Relaxed surfaces of MnAgVO4 (Pnma)

Miller indices refer to the conventional cell with roughly a = 9.6 Å, b = 6.8 Å, c = 5.3 Å. A slab's termination, or an adsorbate's site, needn't be the most stable one. Unless it was free, the lattice is the bulk crystal's, which may come from another functional.

A (101) slab with CO added as an adsorbate (Ag16CMn16O65V16), relaxed in r2SCAN with the first 56 atoms held:
114
Lattice="6.7994 0 0 0 21.8271 0 0 0 25.4335" pbc="T T F"
O 1.936 8.653 6.184
O 1.464 19.566 6.184
O 3.321 2.693 6.593
O 0.079 13.606 6.593
O 0.598 2.558 6.826
Ag 5.357 2.659 6.762
O 2.802 13.471 6.826
Ag 4.842 13.573 6.762
Ag 5.286 7.546 7.441
Ag 4.913 18.459 7.441
V 2.029 2.837 7.631
V 1.37 13.751 7.631
V 1.859 8.219 7.715
V 1.54 19.133 7.715
O 0.523 7.122 8.008
O 2.877 18.036 8.008
O 3.273 7.281 8.187
O 0.127 18.194 8.187
O 2.006 4.467 8.331
O 1.394 15.38 8.331
O 1.682 9.718 8.75
O 1.718 20.631 8.75
O 2.153 1.526 8.873
O 1.246 12.44 8.873
Mn 0.463 0.341 9.197
Mn 2.937 11.254 9.197
Mn 3.554 0.017 9.279
Mn 0.466 5.5 9.253
Mn 3.482 5.542 9.273
Mn 6.646 10.931 9.279
Mn 2.934 16.414 9.253
Mn 6.717 16.455 9.273
O 5.423 1.224 9.415
O 4.777 12.138 9.415
O 5.447 9.27 9.463
O 4.753 20.183 9.463
O 5.363 6.336 9.921
O 4.836 17.249 9.921
O 4.075 3.673 10.009
O 6.124 14.587 10.009
O 6.752 3.645 10.052
O 3.447 14.559 10.052
V 5.395 2.695 10.409
V 4.804 13.608 10.409
V 5.392 7.993 10.601
V 4.808 18.906 10.601
Ag 2.017 8.488 10.725
Ag 1.383 19.402 10.725
O 1.974 5.908 10.789
O 1.426 16.821 10.789
Ag 2.032 2.971 10.874
Ag 1.367 13.884 10.874
O 0.654 0.135 11.266
O 3.353 0.226 11.319
O 2.746 11.048 11.266
O 0.047 11.139 11.319
O 6.751 8.067 11.614
O 3.448 18.985 11.615
O 4.052 8.16 11.667
O 6.151 19.065 11.663
O 5.37 2.391 12.138
Ag 5.432 5.316 12.058
O 4.826 13.297 12.145
Ag 4.771 16.226 12.053
Ag 4.78 10.71 12.208
Ag 5.415 21.618 12.176
V 1.993 0.315 12.339
V 1.406 11.211 12.333
V 1.993 5.594 12.526
V 1.411 16.507 12.525
O 0.674 4.614 12.928
O 3.352 4.647 12.885
O 2.728 15.525 12.923
O 0.051 15.561 12.887
O 1.965 1.964 13.001
O 1.436 12.868 13.015
O 2.02 7.066 13.518
O 1.351 9.934 13.469
O 1.389 17.98 13.516
O 2.06 20.868 13.507
Mn 0.085 2.737 13.651
Mn 3.858 2.783 13.671
Mn 3.865 7.939 13.736
Mn 0.155 8.266 13.655
Mn 3.32 13.655 13.66
Mn 6.337 13.699 13.679
Mn 6.341 18.842 13.73
Mn 3.257 19.181 13.653
O 5.554 6.755 14.059
O 4.65 17.653 14.053
O 5.117 9.482 14.184
O 5.075 20.359 14.168
O 6.687 0.954 14.591
O 5.403 3.81 14.607
O 4.797 14.727 14.611
O 3.527 11.918 14.75
O 3.887 1.107 14.803
O 6.277 12.077 14.926
V 5.273 0.08 15.125
V 4.941 10.979 15.219
V 5.428 5.441 15.3
V 4.778 16.357 15.303
Ag 1.513 11.646 15.491
Ag 1.988 0.144 15.608
O 3.997 5.725 16.106
O 6.213 16.645 16.104
Ag 1.956 5.629 16.164
Ag 1.454 16.542 16.162
O 6.72 5.587 16.339
O 3.488 16.513 16.345
O 5.394 21.546 16.684
O 4.867 10.546 16.751
C 1.446 21.485 17.502
O 1.198 21.295 18.583

A (101) slab with CO added as an adsorbate (Ag16CMn16O65V16), relaxed in HSE06+D4 with the first 56 atoms held:
114
Lattice="6.7994 0 0 0 21.8271 0 0 0 25.4335" pbc="T T F"
O 1.936 8.653 6.184
O 1.464 19.566 6.184
O 3.321 2.693 6.593
O 0.079 13.606 6.593
O 0.598 2.558 6.826
Ag 5.357 2.659 6.762
O 2.802 13.471 6.826
Ag 4.842 13.573 6.762
Ag 5.286 7.546 7.441
Ag 4.913 18.459 7.441
V 2.029 2.837 7.631
V 1.37 13.751 7.631
V 1.859 8.219 7.715
V 1.54 19.133 7.715
O 0.523 7.122 8.008
O 2.877 18.036 8.008
O 3.273 7.281 8.187
O 0.127 18.194 8.187
O 2.006 4.467 8.331
O 1.394 15.38 8.331
O 1.682 9.718 8.75
O 1.718 20.631 8.75
O 2.153 1.526 8.873
O 1.246 12.44 8.873
Mn 0.463 0.341 9.197
Mn 2.937 11.254 9.197
Mn 3.554 0.017 9.279
Mn 0.466 5.5 9.253
Mn 3.482 5.542 9.273
Mn 6.646 10.931 9.279
Mn 2.934 16.414 9.253
Mn 6.717 16.455 9.273
O 5.423 1.224 9.415
O 4.777 12.138 9.415
O 5.447 9.27 9.463
O 4.753 20.183 9.463
O 5.363 6.336 9.921
O 4.836 17.249 9.921
O 4.075 3.673 10.009
O 6.124 14.587 10.009
O 6.752 3.645 10.052
O 3.447 14.559 10.052
V 5.395 2.695 10.409
V 4.804 13.608 10.409
V 5.392 7.993 10.601
V 4.808 18.906 10.601
Ag 2.017 8.488 10.725
Ag 1.383 19.402 10.725
O 1.974 5.908 10.789
O 1.426 16.821 10.789
Ag 2.032 2.971 10.874
Ag 1.367 13.884 10.874
O 0.654 0.135 11.266
O 3.353 0.226 11.319
O 2.746 11.048 11.266
O 0.047 11.139 11.319
O 6.732 8.069 11.594
O 4.066 8.154 11.643
O 3.465 18.984 11.592
O 6.135 19.062 11.64
Ag 4.771 16.238 12.046
O 5.367 2.392 12.109
Ag 5.431 5.327 12.051
O 4.829 13.299 12.114
Ag 4.78 10.703 12.197
Ag 5.416 21.614 12.175
V 1.994 0.306 12.307
V 1.405 11.207 12.303
V 1.991 5.601 12.504
V 1.412 16.513 12.504
O 0.693 4.637 12.906
O 3.332 4.672 12.866
O 2.709 15.547 12.902
O 0.071 15.584 12.867
O 1.962 1.93 12.981
O 1.44 12.838 12.995
O 1.365 9.953 13.429
O 2.014 7.059 13.488
O 1.392 17.972 13.487
O 2.042 20.881 13.457
Mn 0.082 2.731 13.636
Mn 0.149 8.267 13.649
Mn 3.323 13.647 13.641
Mn 3.261 19.183 13.644
Mn 3.855 2.778 13.656
Mn 3.86 7.942 13.729
Mn 6.342 13.692 13.659
Mn 6.342 18.846 13.723
O 5.542 6.755 14.068
O 4.66 17.652 14.059
O 5.103 9.507 14.178
O 5.082 20.384 14.164
O 6.662 0.948 14.619
O 5.4 3.842 14.584
O 4.801 14.756 14.586
O 3.887 1.1 14.827
O 3.537 11.91 14.765
O 6.28 12.059 14.923
V 5.261 0.082 15.131
V 4.945 10.987 15.211
V 5.419 5.444 15.288
V 4.785 16.358 15.288
Ag 1.519 11.625 15.515
Ag 1.979 0.196 15.616
O 3.999 5.71 16.086
O 6.207 16.632 16.082
Ag 1.95 5.611 16.185
Ag 1.455 16.528 16.176
O 6.7 5.58 16.313
O 3.503 16.504 16.314
O 4.881 10.54 16.724
O 5.377 21.52 16.668
C 1.398 21.384 17.496
O 1.152 21.099 18.549
